Relaxed surfaces of Zr2Y2N3 (C2/m)

Miller indices refer to the conventional cell with roughly a = 11.2 Å, b = 3.4 Å, c = 5.8 Å, beta = 102.0°. A slab's termination, or an adsorbate's site, needn't be the most stable one. Unless it was free, the lattice is the bulk crystal's, which may come from another functional.

A (001) slab (9 N, 6 Y and 6 Zr atoms), relaxed in r2SCAN:
21
Lattice="3.3992 0 0 1.6996 5.7355 0 0 0 30.3276" pbc="T T F"
Zr 3.399 2.546 7.775
N 1.7 3.811 8.19
Y 3.399 5.552 8.803
N 3.399 1.461 9.538
Y 1.7 3.045 10.486
N 3.399 4.737 11.02
Zr 3.399 0.362 11.564
Zr 3.399 4.071 13.214
N 1.7 5.459 13.732
Y 1.7 1.394 14.363
N 3.399 2.989 15.164
Y 1.7 4.584 15.965
N 1.7 0.518 16.596
Zr 3.399 1.907 17.113
Zr 3.399 5.616 18.763
N 3.399 1.241 19.308
Y 1.7 2.933 19.841
N 3.399 4.517 20.79
Y 3.399 0.425 21.524
N 1.7 2.166 22.138
Zr 3.399 3.431 22.552

A (201) slab (12 N, 8 Y and 8 Zr atoms), relaxed in r2SCAN:
28
Lattice="3.3992 0 0 1.6996 9.1196 0 0 0 28.3522" pbc="T T F"
Zr 3.399 0.193 7.774
N 3.399 8.019 8.009
Y 1.699 6.3 8.678
N 3.399 4.649 9.034
Y 1.7 2.934 9.197
N 3.399 1.128 9.7
Zr 3.399 8.813 10.238
Zr 3.399 4.908 11.176
N 1.7 3.483 11.538
Y 3.399 1.786 12.055
N 1.7 0.032 12.422
Y 1.7 7.382 12.762
N 3.399 5.669 13.316
Zr 1.7 4.246 13.735
Zr 1.699 0.377 14.617
N 1.7 8.074 15.037
Y 3.399 6.361 15.59
N 1.7 4.592 15.931
Y 3.399 2.838 16.297
N 1.699 1.141 16.814
Zr 1.7 8.836 17.176
Zr 1.7 4.931 18.114
N 3.399 3.496 18.652
Y 1.7 1.69 19.155
N 1.7 9.094 19.319
Y 3.399 7.444 19.674
N 1.7 5.724 20.343
Zr 3.399 4.43 20.579

A (101) slab (15 N, 10 Y and 10 Zr atoms), relaxed in r2SCAN:
35
Lattice="3.3992 0 0 0 14.1066 0 0 0 24.5523" pbc="T T F"
N 1.7 1.896 7.682
N 1.7 8.744 7.719
Zr 0 3.243 7.811
Y 0 10.713 7.751
N 1.7 12.372 7.819
Y 0 0.032 7.908
Zr 0 7.419 7.884
N 0 3.547 9.931
Y 1.7 5.316 9.911
N 0 7.135 9.939
Zr 1.7 2.003 10.049
N 0 10.707 10.049
Zr 1.7 12.225 10.043
Y 1.7 8.953 10.207
Y 0 0.084 12.223
Zr 0 6.884 12.231
N 1.7 1.856 12.276
Y 0 3.628 12.33
N 1.7 5.405 12.255
Zr 0 10.935 12.321
N 1.7 12.413 12.298
Y 1.7 8.865 14.345
Zr 1.7 1.709 14.504
Zr 1.7 5.594 14.51
N 0 7.111 14.503
N 0 0.165 14.622
N 0 10.684 14.613
Y 1.7 12.503 14.641
Y 0 3.68 16.645
Zr 0 0.468 16.741
N 1.7 5.447 16.733
Zr 0 10.399 16.668
Y 0 7.106 16.801
N 1.7 9.074 16.834
N 1.7 1.816 16.87
